Relaxed structures from a DFT study of Ga on Ge's site at the extrinsic stacking fault on (111) in Ge (Fd-3m)

They can include metastable forms, forms that only their symmetry keeps from distorting, and reference structures, such as a clean host or a free molecule. Many lattices were held, and may come from another functional. Learned potentials proposed many of the starting structures, and made any amorphous part.

A periodic cell with the fault and a point defect at one site (1 Ga and 167 Ge atoms), relaxed in r2SCAN:
168
Lattice="12.0491 -6.9566 0 0 13.9131 0 0 0 22.9983" pbc="T T T"
Ge 10.041 -3.479 2.436
Ge 0.001 0 2.439
Ge 4.017 0.002 2.44
Ge 8.033 -0.001 2.438
Ge 2.011 3.476 2.44
Ge 6.023 3.476 2.44
Ge 10.042 3.478 2.436
Ge 0 6.956 2.436
Ge 4.017 6.955 2.439
Ge 8.034 6.955 2.436
Ge 2.009 10.434 2.436
Ge 6.025 10.433 2.436
Ge 8.033 -4.639 3.259
Ge 6.024 -1.162 3.258
Ge 10.041 -1.16 3.26
Ge -0.001 2.32 3.258
Ge 4.017 2.318 3.274
Ge 8.035 2.32 3.258
Ge 2.006 5.797 3.258
Ge 6.027 5.796 3.258
Ge 10.042 5.797 3.26
Ge 0.001 9.275 3.258
Ge 4.017 9.274 3.26
Ge 2.01 12.751 3.258
Ge 8.033 -4.639 5.716
Ge 2.009 -1.157 5.713
Ge 6.026 -1.157 5.713
Ge 10.044 -1.161 5.717
Ge 0.003 2.316 5.713
Ge 4.017 2.318 5.732
Ge 8.031 2.316 5.713
Ge 2.012 5.796 5.713
Ge 6.022 5.795 5.713
Ge 10.039 5.795 5.718
Ge 0.001 9.275 5.715
Ge 4.017 9.278 5.718
Ge 10.042 -5.798 6.542
Ge 4.017 -2.315 6.544
Ge 8.033 -2.32 6.542
Ge 10.042 1.159 6.542
Ge 0.004 4.635 6.544
Ge 8.03 4.635 6.544
Ge 2.009 8.115 6.542
Ge 6.025 8.114 6.542
Ge 0.001 11.594 6.542
Ge 1.999 1.154 6.554
Ge 6.035 1.153 6.554
Ge 4.016 4.647 6.554
Ge 4.017 -2.307 9.025
Ge 8.037 -2.324 9.021
Ge 2.032 1.172 9.024
Ge 6.005 1.171 9.023
Ge 10.048 1.159 9.021
Ge 0.012 4.631 9.024
Ge 4.017 4.613 9.023
Ge 8.022 4.631 9.024
Ge 12.047 4.633 9.021
Ge 2.006 8.121 9.021
Ge 6.028 8.12 9.021
Ge 10.036 8.116 9.021
Ge 8.033 -4.638 9.84
Ge 10.048 -1.163 9.836
Ge 1.996 -1.145 9.83
Ge 6.039 -1.147 9.829
Ge 0.007 2.3 9.829
Ga 4.02 2.319 9.84
Ge 8.029 2.3 9.829
Ge 2.027 5.801 9.829
Ge 6.007 5.801 9.83
Ge 10.035 5.793 9.836
Ge 0.001 9.276 9.84
Ge 4.017 9.282 9.837
Ge 8.033 -4.638 12.292
Ge 2.017 -1.153 12.286
Ge 6.017 -1.153 12.286
Ge 10.041 -1.159 12.29
Ge 0.01 2.322 12.286
Ge 4.017 2.318 12.262
Ge 8.023 2.323 12.286
Ge 2.01 5.786 12.286
Ge 6.024 5.786 12.286
Ge 10.042 5.797 12.291
Ge 0.001 9.275 12.292
Ge 4.017 9.274 12.291
Ge 6.025 -3.473 13.112
Ge 10.047 -3.481 13.112
Ge 0.004 0.002 13.112
Ge 4.017 0.02 13.126
Ge 8.03 0.002 13.111
Ge 2.026 3.468 13.126
Ge 6.008 3.467 13.126
Ge 10.036 3.475 13.112
Ge 0.006 6.953 13.112
Ge 4.017 6.952 13.112
Ge 8.028 6.953 13.113
Ge 2.009 10.44 13.113
Ge 6.025 -3.478 15.591
Ge 10.042 -3.479 15.591
Ge 0.001 0 15.591
Ge 4.017 -0.007 15.598
Ge 8.033 0 15.591
Ge 2.003 3.481 15.597
Ge 6.03 3.481 15.598
Ge 10.041 3.477 15.591
Ge 0.001 6.956 15.591
Ge 4.017 6.955 15.591
Ge 8.032 6.955 15.591
Ge 2.009 10.435 15.591
Ge 8.033 -4.639 16.417
Ge 2.008 -1.16 16.423
Ge 6.026 -1.16 16.423
Ge 10.041 -1.16 16.417
Ge 0 2.318 16.423
Ge 4.017 2.318 16.416
Ge 8.034 2.318 16.423
Ge 2.009 5.797 16.423
Ge 6.025 5.797 16.423
Ge 10.042 5.797 16.418
Ge 0.001 9.275 16.417
Ge 4.017 9.274 16.418
Ge 8.033 -4.639 18.875
Ge 6.027 -1.16 18.878
Ge 10.042 -1.161 18.874
Ge -0.001 2.316 18.878
Ge 4.017 2.318 18.873
Ge 8.034 2.316 18.878
Ge 2.009 5.798 18.878
Ge 6.024 5.798 18.878
Ge 10.041 5.796 18.875
Ge 0.001 9.275 18.875
Ge 4.017 9.275 18.875
Ge 2.007 12.753 18.878
Ge 4.017 -2.319 19.698
Ge 8.035 -2.32 19.698
Ge 2.009 1.159 19.698
Ge 6.024 1.159 19.698
Ge 10.042 1.158 19.698
Ge 0.001 4.637 19.697
Ge 4.017 4.636 19.698
Ge 8.033 4.636 19.698
Ge 2.009 8.116 19.698
Ge 6.025 8.116 19.699
Ge 10.041 8.114 19.698
Ge 0 11.593 19.698
Ge 10.041 -5.798 22.155
Ge 4.017 -2.319 22.156
Ge 8.033 -2.32 22.155
Ge 2.009 1.159 22.156
Ge 6.025 1.159 22.156
Ge 10.042 1.158 22.155
Ge 0.001 4.636 22.155
Ge 4.017 4.636 22.156
Ge 8.033 4.636 22.155
Ge 2.009 8.115 22.155
Ge 6.025 8.115 22.156
Ge 0 11.593 22.155
Ge 6.025 -3.48 22.978
Ge 10.041 -3.479 22.977
Ge 0.001 -0.001 22.979
Ge 4.017 0 22.981
Ge 8.033 -0.001 22.978
Ge 2.009 3.477 22.98
Ge 6.025 3.477 22.98
Ge 10.042 3.478 22.977
Ge 0 6.956 22.977
Ge 4.017 6.955 22.979
Ge 8.034 6.955 22.977
Ge 2.009 10.434 22.978

A periodic cell with the fault and a point defect at one site (1 Ga and 167 Ge atoms), relaxed in r2SCAN:
168
Lattice="12.0491 -6.9566 0 0 13.9131 0 0 0 22.9983" pbc="T T T"
Ge 6.024 -3.477 2.441
Ge 10.039 -3.477 2.43
Ge 0.003 0 2.436
Ge 4.016 0 2.436
Ge 8.032 -0.001 2.441
Ge 2.009 3.476 2.436
Ge 6.028 3.479 2.431
Ge 10.043 3.479 2.441
Ge 0.002 6.954 2.441
Ge 4.017 6.954 2.442
Ge 8.036 6.956 2.442
Ge 2.009 10.431 2.431
Ge 8.034 -4.637 3.26
Ge 12.043 -4.635 3.253
Ge 6.022 -1.158 3.265
Ge 10.041 -1.161 3.26
Ge 4.024 2.322 3.253
Ge 8.033 2.32 3.261
Ge 2.009 5.793 3.265
Ge 6.027 5.795 3.261
Ge 10.045 5.798 3.265
Ge 0.002 9.274 3.26
Ge 4.016 9.274 3.261
Ge 2.009 12.745 3.253
Ge 8.038 -4.64 5.718
Ge 6.02 -1.157 5.723
Ge 10.045 -1.163 5.718
Ge 2.008 -1.141 5.703
Ge 0.017 2.309 5.703
Ge 4 2.309 5.703
Ge 8.028 2.317 5.719
Ge 2.009 5.791 5.724
Ge 6.021 5.793 5.719
Ge 10.046 5.799 5.724
Ge 0.001 9.28 5.718
Ge 4.016 9.28 5.719
Ge 10.051 -5.791 6.547
Ge 4.006 -2.314 6.547
Ge 8.031 -2.318 6.542
Ge 6.015 1.165 6.548
Ge 10.041 1.159 6.54
Ge 0 4.626 6.547
Ge 4.017 4.625 6.547
Ge 8.034 4.638 6.542
Ge 2.009 8.114 6.542
Ge 6.025 8.116 6.54
Ge 0.011 11.599 6.547
Ge 2.008 1.159 6.563
Ge 10.046 -5.778 9.029
Ge 8.027 -2.316 9.021
Ge 12.035 -2.333 9.029
Ga 2.006 1.158 9.007
Ge 6.019 1.178 9.029
Ge 10.04 1.159 9.019
Ge 4.03 4.623 9.029
Ge 8.039 4.641 9.021
Ge 2.008 8.109 9.021
Ge 6.024 8.115 9.019
Ge 0.019 11.589 9.029
Ge 3.997 11.589 9.029
Ge 6.014 -1.154 9.832
Ge 10.037 -1.155 9.837
Ge 2.007 -1.132 9.833
Ge 0.024 2.305 9.832
Ge 3.991 2.304 9.832
Ge 8.038 2.32 9.838
Ge 12.047 2.313 9.838
Ge 2.008 5.784 9.832
Ge 6.028 5.801 9.838
Ge 10.052 5.803 9.832
Ge 4.018 9.27 9.838
Ge 8.026 9.276 9.837
Ge 8.032 -4.635 12.291
Ge 12.036 -4.631 12.277
Ge 6.019 -1.157 12.287
Ge 10.038 -1.161 12.291
Ge 4.029 2.326 12.277
Ge 8.033 2.322 12.291
Ge 2.008 5.79 12.287
Ge 6.028 5.795 12.292
Ge 10.047 5.8 12.287
Ge 0.003 9.273 12.291
Ge 4.014 9.273 12.291
Ge 2.008 12.738 12.277
Ge 6.022 -3.477 13.114
Ge 10.039 -3.478 13.126
Ge 0.009 0.005 13.108
Ge 4.008 0.004 13.108
Ge 8.03 0.001 13.114
Ge 2.008 3.468 13.108
Ge 6.026 3.479 13.126
Ge 10.044 3.48 13.114
Ge 0 6.953 13.114
Ge 4.016 6.953 13.114
Ge 8.035 6.958 13.114
Ge 2.008 10.433 13.126
Ge 6.024 -3.478 15.592
Ge 10.037 -3.476 15.6
Ge 0.001 0 15.586
Ge 4.016 0 15.586
Ge 8.032 0 15.592
Ge 2.009 3.477 15.586
Ge 6.029 3.48 15.6
Ge 10.043 3.478 15.593
Ge 0 6.955 15.593
Ge 4.017 6.955 15.593
Ge 8.034 6.957 15.593
Ge 2.009 10.429 15.6
Ge 2.009 -1.16 16.417
Ge 6.023 -1.158 16.417
Ge 10.04 -1.158 16.423
Ge 0 2.319 16.417
Ge 4.017 2.318 16.417
Ge 8.036 2.318 16.423
Ge 2.009 5.794 16.417
Ge 6.026 5.799 16.423
Ge 10.044 5.798 16.417
Ge -0.001 9.273 16.423
Ge 4.018 9.273 16.423
Ge 8.031 9.275 16.423
Ge 2.009 -1.16 18.874
Ge 6.025 -1.16 18.873
Ge 10.042 -1.158 18.879
Ge 0.001 2.318 18.874
Ge 4.017 2.318 18.874
Ge 8.036 2.318 18.879
Ge 2.009 5.795 18.873
Ge 6.026 5.798 18.879
Ge 10.043 5.797 18.873
Ge 0 9.273 18.879
Ge 4.019 9.273 18.879
Ge 8.032 9.274 18.879
Ge 10.042 -5.798 19.697
Ge 4.017 -2.32 19.697
Ge 8.032 -2.318 19.696
Ge 2.009 1.159 19.697
Ge 6.025 1.159 19.697
Ge 10.042 1.159 19.704
Ge 0.001 4.637 19.697
Ge 4.017 4.637 19.697
Ge 8.036 4.638 19.696
Ge 2.009 8.113 19.697
Ge 6.026 8.115 19.704
Ge 0.001 11.594 19.697
Ge 10.042 -5.797 22.154
Ge 4.017 -2.32 22.154
Ge 8.031 -2.318 22.153
Ge 2.01 1.159 22.155
Ge 6.026 1.159 22.154
Ge 10.042 1.159 22.161
Ge 0.001 4.637 22.154
Ge 4.018 4.637 22.155
Ge 8.037 4.639 22.153
Ge 2.009 8.112 22.153
Ge 6.026 8.115 22.161
Ge 0.001 11.593 22.154
Ge 6.025 -3.478 22.981
Ge 10.039 -3.477 22.973
Ge 0.001 -0.001 22.978
Ge 4.018 -0.001 22.978
Ge 8.032 -0.001 22.981
Ge 2.009 3.478 22.978
Ge 6.029 3.48 22.973
Ge 10.043 3.479 22.981
Ge 0.002 6.954 22.981
Ge 4.017 6.954 22.981
Ge 8.036 6.956 22.981
Ge 2.009 10.43 22.973

A periodic cell with the fault and a point defect at one site (1 Ga and 167 Ge atoms), relaxed in r2SCAN:
168
Lattice="12.0491 -6.9566 0 0 13.9131 0 0 0 22.9983" pbc="T T T"
Ge 6.023 -3.477 2.441
Ge 10.041 -3.478 2.43
Ge 0.009 0.005 2.446
Ge 4.009 0.004 2.446
Ge 8.03 0 2.441
Ge 2.009 3.468 2.446
Ge 6.026 3.478 2.43
Ge 10.044 3.48 2.441
Ge 0.001 6.953 2.441
Ge 4.016 6.953 2.441
Ge 8.037 6.957 2.441
Ge 2.009 10.433 2.43
Ge 8.033 -4.635 3.259
Ge 12.037 -4.631 3.273
Ge 6.019 -1.156 3.264
Ge 10.039 -1.161 3.259
Ge 4.029 2.326 3.273
Ge 8.034 2.322 3.259
Ge 2.009 5.79 3.264
Ge 6.028 5.795 3.259
Ge 10.048 5.8 3.264
Ge 0.003 9.273 3.259
Ge 4.015 9.273 3.259
Ge 2.009 12.739 3.273
Ge 6.015 -1.154 5.723
Ge 10.039 -1.155 5.717
Ge 2.009 -1.132 5.722
Ge 0.025 2.305 5.722
Ge 3.993 2.304 5.722
Ge 8.039 2.319 5.717
Ge 12.048 2.314 5.717
Ge 2.009 5.785 5.723
Ge 6.028 5.801 5.717
Ge 10.052 5.803 5.723
Ge 4.019 9.27 5.717
Ge 8.028 9.275 5.717
Ge 10.047 -5.779 6.526
Ge 8.028 -2.316 6.534
Ge 12.036 -2.333 6.526
Ga 2.009 1.158 6.544
Ge 6.02 1.178 6.526
Ge 10.041 1.159 6.536
Ge 4.03 4.623 6.526
Ge 8.039 4.64 6.534
Ge 2.009 8.109 6.534
Ge 6.025 8.115 6.536
Ge 0.02 11.589 6.526
Ge 3.998 11.589 6.526
Ge 10.052 -5.791 9.008
Ge 4.007 -2.314 9.008
Ge 8.032 -2.318 9.013
Ge 2.009 1.159 8.989
Ge 6.015 1.165 9.008
Ge 10.042 1.159 9.014
Ge 0 4.626 9.008
Ge 4.018 4.625 9.008
Ge 8.035 4.638 9.013
Ge 2.009 8.114 9.013
Ge 6.025 8.116 9.014
Ge 0.012 11.599 9.008
Ge 8.038 -4.64 9.836
Ge 6.021 -1.157 9.831
Ge 10.046 -1.163 9.836
Ge 8.029 2.317 9.835
Ge 2.009 5.791 9.831
Ge 6.022 5.793 9.836
Ge 10.046 5.799 9.831
Ge 0.002 9.28 9.835
Ge 4.016 9.28 9.835
Ge 2.009 -1.14 9.85
Ge 0.018 2.309 9.85
Ge 4 2.308 9.85
Ge 8.034 -4.636 12.289
Ge 12.043 -4.634 12.296
Ge 6.023 -1.158 12.286
Ge 10.04 -1.161 12.289
Ge 4.024 2.323 12.295
Ge 8.033 2.32 12.289
Ge 2.009 5.794 12.286
Ge 6.026 5.796 12.289
Ge 10.044 5.798 12.286
Ge 0.002 9.275 12.289
Ge 4.015 9.275 12.289
Ge 2.009 12.745 12.296
Ge 6.024 -3.478 13.113
Ge 10.039 -3.477 13.124
Ge 0.003 0.001 13.116
Ge 4.015 0.001 13.116
Ge 8.032 0 13.113
Ge 2.009 3.476 13.116
Ge 6.028 3.48 13.124
Ge 10.043 3.479 13.113
Ge 0.001 6.955 13.113
Ge 4.017 6.955 13.113
Ge 8.035 6.957 13.113
Ge 2.009 10.431 13.124
Ge 6.025 -3.478 15.592
Ge 10.038 -3.477 15.6
Ge 0 -0.001 15.593
Ge 4.017 -0.001 15.593
Ge 8.033 0 15.592
Ge 2.009 3.479 15.593
Ge 6.028 3.48 15.6
Ge 10.042 3.478 15.592
Ge 0 6.956 15.592
Ge 4.017 6.956 15.592
Ge 8.033 6.957 15.592
Ge 2.009 10.431 15.6
Ge 2.009 -1.16 16.421
Ge 6.025 -1.159 16.42
Ge 10.041 -1.158 16.423
Ge 0 2.319 16.421
Ge 4.017 2.319 16.421
Ge 8.035 2.318 16.423
Ge 2.009 5.796 16.42
Ge 6.025 5.799 16.423
Ge 10.042 5.797 16.42
Ge -0.001 9.274 16.423
Ge 4.018 9.274 16.423
Ge 8.032 9.275 16.423
Ge 8.032 -4.639 18.879
Ge 2.008 -1.159 18.878
Ge 6.024 -1.159 18.875
Ge 10.041 -1.159 18.879
Ge 0.001 2.318 18.877
Ge 4.016 2.318 18.877
Ge 8.034 2.318 18.879
Ge 2.009 5.796 18.875
Ge 6.025 5.798 18.879
Ge 10.042 5.797 18.875
Ge -0.001 9.275 18.879
Ge 4.018 9.275 18.879
Ge 10.042 -5.798 19.7
Ge 4.017 -2.318 19.7
Ge 8.031 -2.318 19.697
Ge 2.008 1.159 19.702
Ge 6.024 1.159 19.7
Ge 10.041 1.159 19.704
Ge 0.001 4.637 19.7
Ge 4.016 4.637 19.7
Ge 8.035 4.638 19.697
Ge 2.009 8.114 19.697
Ge 6.025 8.116 19.704
Ge 0 11.594 19.7
Ge 10.043 -5.797 22.157
Ge 4.015 -2.318 22.157
Ge 8.029 -2.317 22.153
Ge 2.009 1.159 22.16
Ge 6.023 1.159 22.157
Ge 10.041 1.159 22.161
Ge 0.001 4.635 22.157
Ge 4.016 4.636 22.157
Ge 8.037 4.639 22.154
Ge 2.009 8.111 22.153
Ge 6.025 8.116 22.161
Ge 0.002 11.595 22.157
Ge 6.023 -3.477 22.981
Ge 10.036 -3.476 22.974
Ge 0.001 0 22.986
Ge 4.016 0 22.986
Ge 8.031 0 22.981
Ge 2.009 3.478 22.986
Ge 6.03 3.481 22.974
Ge 10.043 3.479 22.981
Ge 0.001 6.954 22.981
Ge 4.016 6.954 22.981
Ge 8.035 6.957 22.981
Ge 2.009 10.429 22.974

A periodic cell with the fault and a point defect at one site (1 Ga and 167 Ge atoms), relaxed in r2SCAN:
168
Lattice="12.0491 -6.9566 0 0 13.9131 0 0 0 22.9983" pbc="T T T"
Ge 6.025 -3.473 2.442
Ge 10.047 -3.481 2.441
Ge 0.005 0.002 2.444
Ge 4.017 0.02 2.43
Ge 8.029 0.002 2.444
Ge 2.026 3.468 2.43
Ge 6.008 3.468 2.43
Ge 10.037 3.476 2.441
Ge 0.005 6.952 2.441
Ge 4.018 6.952 2.444
Ge 8.029 6.953 2.442
Ge 2.01 10.441 2.442
Ge 8.034 -4.638 3.256
Ge 2.018 -1.153 3.266
Ge 6.017 -1.153 3.265
Ge 10.041 -1.16 3.258
Ge 0.011 2.322 3.264
Ge 4.017 2.319 3.288
Ge 8.024 2.323 3.264
Ge 2.01 5.787 3.264
Ge 6.025 5.787 3.265
Ge 10.043 5.797 3.26
Ge 0.001 9.275 3.256
Ge 4.017 9.275 3.26
Ge 8.033 -4.637 5.714
Ge 10.047 -1.163 5.717
Ge 1.995 -1.145 5.726
Ge 6.038 -1.145 5.726
Ge 0.006 2.301 5.725
Ga 4.018 2.321 5.715
Ge 8.028 2.301 5.725
Ge 2.027 5.802 5.725
Ge 6.006 5.802 5.726
Ge 10.035 5.794 5.718
Ge 0 9.276 5.713
Ge 4.017 9.283 5.719
Ge 4.017 -2.306 6.531
Ge 8.036 -2.323 6.533
Ge 2.031 1.173 6.531
Ge 6.003 1.173 6.532
Ge 10.047 1.159 6.533
Ge 0.011 4.632 6.529
Ge 4.016 4.614 6.531
Ge 8.022 4.632 6.53
Ge 12.047 4.632 6.533
Ge 2.005 8.122 6.533
Ge 6.029 8.122 6.533
Ge 10.035 8.116 6.533
Ge 10.041 -5.796 9.011
Ge 4.016 -2.315 9.011
Ge 8.032 -2.319 9.012
Ge 1.999 1.155 9.001
Ge 6.033 1.155 9.002
Ge 10.041 1.16 9.011
Ge 0.003 4.637 9.009
Ge 4.016 4.649 9.001
Ge 8.03 4.636 9.01
Ge 2.008 8.116 9.011
Ge 6.025 8.115 9.012
Ge 0.001 11.595 9.012
Ge 8.033 -4.638 9.838
Ge 2.008 -1.155 9.841
Ge 6.025 -1.156 9.841
Ge 10.043 -1.16 9.835
Ge 0.002 2.318 9.84
Ge 4.016 2.32 9.823
Ge 8.031 2.317 9.841
Ge 2.01 5.796 9.841
Ge 6.022 5.796 9.841
Ge 10.039 5.796 9.836
Ge 0 9.276 9.837
Ge 4.016 9.278 9.836
Ge 8.032 -4.637 12.29
Ge 12.047 -4.635 12.291
Ge 2.009 -1.161 12.292
Ge 6.023 -1.162 12.291
Ge 10.04 -1.159 12.288
Ge 4.017 2.319 12.276
Ge 8.034 2.321 12.291
Ge 2.005 5.798 12.291
Ge 6.027 5.797 12.292
Ge 10.041 5.798 12.289
Ge 0 9.276 12.29
Ge 4.016 9.275 12.289
Ge 10.039 -3.477 13.117
Ge 0.001 0.002 13.114
Ge 4.016 0.003 13.115
Ge 8.032 0.001 13.114
Ge 12.047 0.001 13.117
Ge 2.011 3.477 13.114
Ge 6.022 3.477 13.115
Ge 10.042 3.48 13.117
Ge 4.016 6.955 13.114
Ge 8.034 6.957 13.118
Ge 2.008 10.434 13.118
Ge 6.024 10.434 13.118
Ge 6.025 -3.479 15.596
Ge 10.04 -3.478 15.595
Ge 0 0 15.591
Ge 4.017 0 15.593
Ge 8.033 0 15.591
Ge 2.009 3.478 15.592
Ge 6.025 3.478 15.593
Ge 10.042 3.479 15.595
Ge -0.001 6.957 15.595
Ge 4.017 6.956 15.592
Ge 8.034 6.957 15.596
Ge 2.009 10.434 15.595
Ge 8.033 -4.638 16.424
Ge 2.008 -1.159 16.421
Ge 6.025 -1.159 16.421
Ge 10.04 -1.159 16.42
Ge 0.001 2.319 16.42
Ge 4.017 2.319 16.422
Ge 8.033 2.318 16.42
Ge 2.009 5.797 16.419
Ge 6.024 5.797 16.42
Ge 10.043 5.798 16.421
Ge 0 9.275 16.423
Ge 4.017 9.273 16.421
Ge 8.033 -4.638 18.88
Ge 2.009 -1.16 18.877
Ge 6.025 -1.16 18.877
Ge 10.039 -1.159 18.875
Ge 0.001 2.318 18.876
Ge 4.017 2.318 18.878
Ge 8.034 2.318 18.877
Ge 2.009 5.797 18.876
Ge 6.025 5.797 18.877
Ge 10.044 5.798 18.876
Ge 0.001 9.275 18.88
Ge 4.017 9.272 18.876
Ge 10.042 -5.798 19.701
Ge 8.033 -2.319 19.702
Ge 12.047 -2.318 19.694
Ge 2.008 1.159 19.701
Ge 6.026 1.159 19.701
Ge 10.041 1.159 19.701
Ge 4.017 4.638 19.7
Ge 8.036 4.639 19.695
Ge 2.009 8.115 19.701
Ge 6.025 8.115 19.702
Ge 0.001 11.594 19.701
Ge 4.017 11.59 19.696
Ge 12.048 -2.318 22.149
Ge 10.043 -5.798 22.159
Ge 8.032 -2.319 22.16
Ge 2.011 1.16 22.158
Ge 6.024 1.16 22.158
Ge 10.041 1.159 22.159
Ge 4.018 4.635 22.158
Ge 8.036 4.639 22.15
Ge 2.01 8.114 22.159
Ge 6.025 8.114 22.16
Ge 0.002 11.594 22.16
Ge 4.017 11.591 22.151
Ge 10.042 -3.478 22.98
Ge 0.003 0 22.983
Ge 4.017 -0.009 22.977
Ge 8.032 0.001 22.983
Ge 2.002 3.482 22.976
Ge 6.033 3.482 22.977
Ge 10.042 3.479 22.98
Ge 0 6.955 22.98
Ge 4.017 6.954 22.984
Ge 8.035 6.955 22.981
Ge 2.011 10.434 22.981
Ge 6.024 10.434 22.981

A periodic cell with the fault and a point defect at one site (1 Ga and 167 Ge atoms), relaxed in r2SCAN:
168
Lattice="12.0491 -6.9566 0 0 13.9131 0 0 0 22.9983" pbc="T T T"
Ge 0.001 -0.001 0.008
Ge 6.032 -3.482 2.44
Ge 10.06 -3.476 2.449
Ga 0.002 -0.001 2.436
Ge 4.012 -0.018 2.449
Ge 8.034 0 2.439
Ge 1.991 3.481 2.449
Ge 6.02 3.475 2.44
Ge 10.03 3.492 2.449
Ge 8.04 6.939 2.449
Ge 0.001 6.963 2.44
Ge 4.017 6.956 2.439
Ge 2.022 10.448 2.449
Ge 8.044 -4.644 3.249
Ge 1.987 -1.147 3.248
Ge 0.001 2.29 3.247
Ge 4.008 2.313 3.249
Ge 10.066 5.81 3.247
Ge 0.001 9.286 3.249
Ge 6.031 -1.16 3.252
Ge 10.04 -1.156 3.252
Ge 8.031 2.315 3.252
Ge 2.011 5.801 3.252
Ge 6.021 5.796 3.252
Ge 4.02 9.271 3.252
Ge 8.039 -4.641 5.708
Ge 2.022 -1.167 5.696
Ge 6.026 -1.162 5.711
Ge 10.044 -1.158 5.711
Ge 0.001 2.333 5.696
Ge 4.012 2.315 5.708
Ge 8.031 2.32 5.71
Ge 2.006 5.798 5.71
Ge 6.025 5.794 5.71
Ge 10.03 5.789 5.696
Ge 0.001 9.281 5.708
Ge 4.02 9.276 5.711
Ge 10.05 -5.802 6.528
Ge 4.019 -2.32 6.545
Ge 8.036 -2.321 6.534
Ge 2.001 1.154 6.528
Ge 6.023 1.158 6.534
Ge 10.042 1.162 6.534
Ge 0.001 4.638 6.545
Ge 4.015 4.636 6.534
Ge 8.033 4.637 6.545
Ge 2.009 8.118 6.534
Ge 6.028 8.114 6.534
Ge 0.001 11.603 6.528
Ge 10.042 -5.798 9.006
Ge 4.021 -2.322 9.019
Ge 8.034 -2.32 9.012
Ge 2.009 1.159 9.006
Ge 6.024 1.159 9.012
Ge 10.042 1.161 9.012
Ge 0 4.642 9.019
Ge 4.016 4.637 9.012
Ge 8.029 4.635 9.019
Ge 2.009 8.117 9.012
Ge 6.026 8.115 9.012
Ge 0.001 11.595 9.006
Ge 8.036 -4.639 9.839
Ge 2.009 -1.16 9.837
Ge 6.028 -1.159 9.841
Ge 10.04 -1.158 9.841
Ge 0.001 2.318 9.837
Ge 4.015 2.318 9.839
Ge 8.032 2.317 9.841
Ge 2.01 5.799 9.841
Ge 6.023 5.797 9.841
Ge 10.042 5.797 9.837
Ge 0.001 9.278 9.839
Ge 4.018 9.273 9.841
Ge 8.033 -4.638 12.291
Ge 2.008 -1.159 12.289
Ge 6.026 -1.158 12.293
Ge 10.04 -1.159 12.292
Ge 0 2.319 12.289
Ge 4.017 2.319 12.291
Ge 8.033 2.317 12.292
Ge 2.01 5.798 12.292
Ge 6.024 5.798 12.292
Ge 10.041 5.797 12.289
Ge 0 9.276 12.291
Ge 4.016 9.274 12.293
Ge 6.024 -3.478 13.117
Ge 10.042 -3.478 13.117
Ge 0 0 13.118
Ge 4.017 0 13.117
Ge 8.033 0 13.123
Ge 2.008 3.478 13.117
Ge 6.026 3.479 13.116
Ge 10.041 3.479 13.117
Ge 0.001 6.956 13.116
Ge 4.017 6.956 13.123
Ge 8.033 6.956 13.117
Ge 2.009 10.435 13.117
Ge 6.023 -3.477 15.594
Ge 10.041 -3.478 15.595
Ge 0 0 15.596
Ge 4.017 0 15.595
Ge 8.033 0 15.6
Ge 2.009 3.478 15.595
Ge 6.027 3.479 15.593
Ge 10.041 3.478 15.595
Ge 0 6.954 15.593
Ge 4.017 6.957 15.6
Ge 8.033 6.957 15.595
Ge 2.009 10.434 15.595
Ge 8.03 -4.636 16.419
Ge 2.009 -1.16 16.423
Ge 6.024 -1.16 16.425
Ge 10.042 -1.16 16.425
Ge 0 2.319 16.423
Ge 4.02 2.32 16.419
Ge 8.034 2.32 16.425
Ge 2.008 5.796 16.425
Ge 6.026 5.797 16.425
Ge 10.041 5.797 16.423
Ge 0 9.272 16.419
Ge 4.017 9.276 16.425
Ge 8.031 -4.637 18.874
Ge 2.007 -1.159 18.88
Ge 6.024 -1.16 18.882
Ge 10.042 -1.161 18.882
Ge 0.001 2.317 18.88
Ge 4.02 2.32 18.873
Ge 8.034 2.32 18.882
Ge 2.008 5.796 18.882
Ge 6.026 5.797 18.882
Ge 10.043 5.798 18.88
Ge 0 9.272 18.873
Ge 4.016 9.276 18.882
Ge 10.035 -5.793 19.698
Ge 4.015 -2.318 19.705
Ge 8.033 -2.32 19.703
Ge 2.015 1.163 19.697
Ge 6.025 1.16 19.702
Ge 10.042 1.159 19.702
Ge 0 4.635 19.705
Ge 4.017 4.637 19.702
Ge 8.035 4.639 19.705
Ge 2.008 8.116 19.702
Ge 6.025 8.117 19.703
Ge 0.001 11.586 19.697
Ge 10.059 -5.808 22.149
Ge 1.992 1.149 22.149
Ge 0.001 11.613 22.149
Ge 4.013 -2.317 22.163
Ge 8.038 -2.323 22.162
Ge 6.02 1.157 22.161
Ge 10.043 1.165 22.161
Ge 0.001 4.633 22.163
Ge 4.012 4.634 22.161
Ge 8.038 4.64 22.163
Ge 2.008 8.121 22.161
Ge 6.031 8.113 22.162
Ge 6.025 -3.478 22.98
Ge 10.043 -3.489 22.985
Ge 4.008 0.004 22.985
Ge 8.034 0 22.978
Ge 2.008 3.468 22.985
Ge 6.026 3.479 22.979
Ge 10.05 3.484 22.985
Ge 0.001 6.955 22.979
Ge 4.017 6.956 22.978
Ge 8.043 6.96 22.985
Ge 2.001 10.441 22.985
